Relaxed crystal structures

Ta2WSb (P4/nmm), relaxed in r2SCAN:
{"group": "P4/nmm", "origin": 2, "cell": {"a": 3.303, "c": 14.691}, "sites": [["Ta", "2c", 0.25, 0.25, 0.0595], ["W", "2c", 0.25, 0.25, 0.8345], ["Ta", "2c", 0.25, 0.25, 0.2662], ["Sb", "2c", 0.25, 0.25, 0.611]]}

Ta2WSn (P4/nmm), relaxed in r2SCAN:
{"group": "P4/nmm", "origin": 2, "cell": {"a": 3.331, "c": 13.458}, "sites": [["Ta", "2c", 0.25, 0.25, 0.0639], ["W", "2c", 0.25, 0.25, 0.8211], ["Ta", "2c", 0.25, 0.25, 0.2907], ["Sn", "2c", 0.25, 0.25, 0.5834]]}

Ta6SnTe (Cmcm), relaxed in r2SCAN:
{"group": "Cmcm", "cell": {"a": 4.843, "b": 28.985, "c": 4.842}, "sites": [["Ta", "4c", 0, 0.9724, 0.25], ["Ta", "4c", 0, 0.5275, 0.25], ["Ta", "4c", 0, 0.0814, 0.25], ["Ta", "4c", 0, 0.4174, 0.25], ["Ta", "4c", 0, 0.8654, 0.25], ["Ta", "4c", 0, 0.6347, 0.25], ["Te", "4c", 0, 0.1867, 0.25], ["Sn", "4c", 0, 0.3102, 0.25]]}

Ta3Ga2C2 (P63/mmc), relaxed in r2SCAN:
{"group": "P6_3/mmc", "cell": {"a": 3.107, "c": 23.75}, "sites": [["Ta", "2a", 0, 0, 0], ["Ta", "4f", "2/3", "1/3", 0.107], ["C", "4f", "1/3", "2/3", 0.0556], ["Ga", "4e", 0, 0, 0.1984]]}

Ta3Ge2C2 (P63/mmc), relaxed in r2SCAN:
{"group": "P6_3/mmc", "cell": {"a": 3.162, "c": 22.815}, "sites": [["Ta", "2a", 0, 0, 0], ["Ta", "4f", "2/3", "1/3", 0.1096], ["C", "4f", "1/3", "2/3", 0.057], ["Ge", "4e", 0, 0, 0.197]]}

Ta4W2AuTe (Cmcm), relaxed in r2SCAN:
{"group": "Cmcm", "cell": {"a": 4.641, "b": 28.219, "c": 4.644}, "sites": [["Ta", "4c", 0, 0.969, 0.25], ["Ta", "4c", 0, 0.5312, 0.25], ["W", "4c", 0, 0.0865, 0.25], ["W", "4c", 0, 0.4134, 0.25], ["Ta", "4c", 0, 0.8604, 0.25], ["Ta", "4c", 0, 0.6396, 0.25], ["Te", "4c", 0, 0.2046, 0.25], ["Au", "4c", 0, 0.3044, 0.25]]}

Ta6PdTe (Cmcm), relaxed in r2SCAN:
{"group": "Cmcm", "cell": {"a": 4.694, "b": 28.204, "c": 4.692}, "sites": [["Ta", "4c", 0, 0.9696, 0.25], ["Ta", "4c", 0, 0.5306, 0.25], ["Ta", "4c", 0, 0.0872, 0.25], ["Ta", "4c", 0, 0.4127, 0.25], ["Ta", "4c", 0, 0.8569, 0.25], ["Ta", "4c", 0, 0.6428, 0.25], ["Te", "4c", 0, 0.204, 0.25], ["Pd", "4c", 0, 0.3044, 0.25]]}

Ta6PdTe (P21/m), relaxed in r2SCAN:
{"group": "P2_1/m", "cell": {"a": 6.619, "b": 3.352, "c": 13.771, "beta": 96.85}, "sites": [["Ta", "2e", 0.8921, 0.75, 0.062], ["Ta", "2e", 0.3899, 0.75, 0.0629], ["Ta", "2e", 0.1708, 0.25, 0.1816], ["Ta", "2e", 0.6708, 0.25, 0.1786], ["Ta", "2e", 0.9403, 0.75, 0.2948], ["Ta", "2e", 0.4591, 0.75, 0.2946], ["Te", "2e", 0.2292, 0.25, 0.4141], ["Pd", "2e", 0.7272, 0.25, 0.4068]]}

Ta6PdTe (Cmcm), relaxed in PBEsol:
{"group": "Cmcm", "cell": {"a": 4.653, "b": 27.944, "c": 4.655}, "sites": [["Ta", "4c", 0, 0.9696, 0.25], ["Ta", "4c", 0, 0.5307, 0.25], ["Ta", "4c", 0, 0.0875, 0.25], ["Ta", "4c", 0, 0.4127, 0.25], ["Ta", "4c", 0, 0.856, 0.25], ["Ta", "4c", 0, 0.6437, 0.25], ["Te", "4c", 0, 0.2053, 0.25], ["Pd", "4c", 0, 0.3039, 0.25]]}

Ta6PdBi (Cmcm), relaxed in PBEsol:
{"group": "Cmcm", "cell": {"a": 4.609, "b": 28.958, "c": 4.608}, "sites": [["Ta", "4c", 0, 0.9705, 0.25], ["Ta", "4c", 0, 0.5295, 0.25], ["Ta", "4c", 0, 0.0859, 0.25], ["Ta", "4c", 0, 0.4155, 0.25], ["Ta", "4c", 0, 0.8593, 0.25], ["Ta", "4c", 0, 0.6404, 0.25], ["Bi", "4c", 0, 0.2096, 0.25], ["Pd", "4c", 0, 0.3085, 0.25]]}

Ta6PdSb (Cmcm), relaxed in PBEsol:
{"group": "Cmcm", "cell": {"a": 4.623, "b": 28.194, "c": 4.628}, "sites": [["Ta", "4c", 0, 0.9698, 0.25], ["Ta", "4c", 0, 0.5303, 0.25], ["Ta", "4c", 0, 0.0878, 0.25], ["Ta", "4c", 0, 0.4136, 0.25], ["Ta", "4c", 0, 0.8559, 0.25], ["Ta", "4c", 0, 0.6438, 0.25], ["Sb", "4c", 0, 0.2062, 0.25], ["Pd", "4c", 0, 0.3036, 0.25]]}

Ta6RhTe (Cmcm), relaxed in PBEsol:
{"group": "Cmcm", "cell": {"a": 4.609, "b": 28.179, "c": 4.616}, "sites": [["Ta", "4c", 0, 0.9698, 0.25], ["Ta", "4c", 0, 0.5296, 0.25], ["Ta", "4c", 0, 0.0878, 0.25], ["Ta", "4c", 0, 0.4141, 0.25], ["Ta", "4c", 0, 0.854, 0.25], ["Ta", "4c", 0, 0.6459, 0.25], ["Te", "4c", 0, 0.2099, 0.25], ["Rh", "4c", 0, 0.3078, 0.25]]}

Ta4Nb2PdTe (Cmcm), relaxed in PBEsol:
{"group": "Cmcm", "cell": {"a": 4.663, "b": 27.793, "c": 4.665}, "sites": [["Ta", "4c", 0, 0.9696, 0.25], ["Ta", "4c", 0, 0.5307, 0.25], ["Ta", "4c", 0, 0.0877, 0.25], ["Ta", "4c", 0, 0.4127, 0.25], ["Nb", "4c", 0, 0.8552, 0.25], ["Nb", "4c", 0, 0.6445, 0.25], ["Te", "4c", 0, 0.2047, 0.25], ["Pd", "4c", 0, 0.3034, 0.25]]}

Ta6PdPo (Cmcm), relaxed in r2SCAN:
{"group": "Cmcm", "cell": {"a": 4.68, "b": 29.04, "c": 4.683}, "sites": [["Ta", "4c", 0, 0.9704, 0.25], ["Ta", "4c", 0, 0.5298, 0.25], ["Ta", "4c", 0, 0.0852, 0.25], ["Ta", "4c", 0, 0.4151, 0.25], ["Ta", "4c", 0, 0.8607, 0.25], ["Ta", "4c", 0, 0.639, 0.25], ["Po", "4c", 0, 0.2061, 0.25], ["Pd", "4c", 0, 0.3097, 0.25]]}
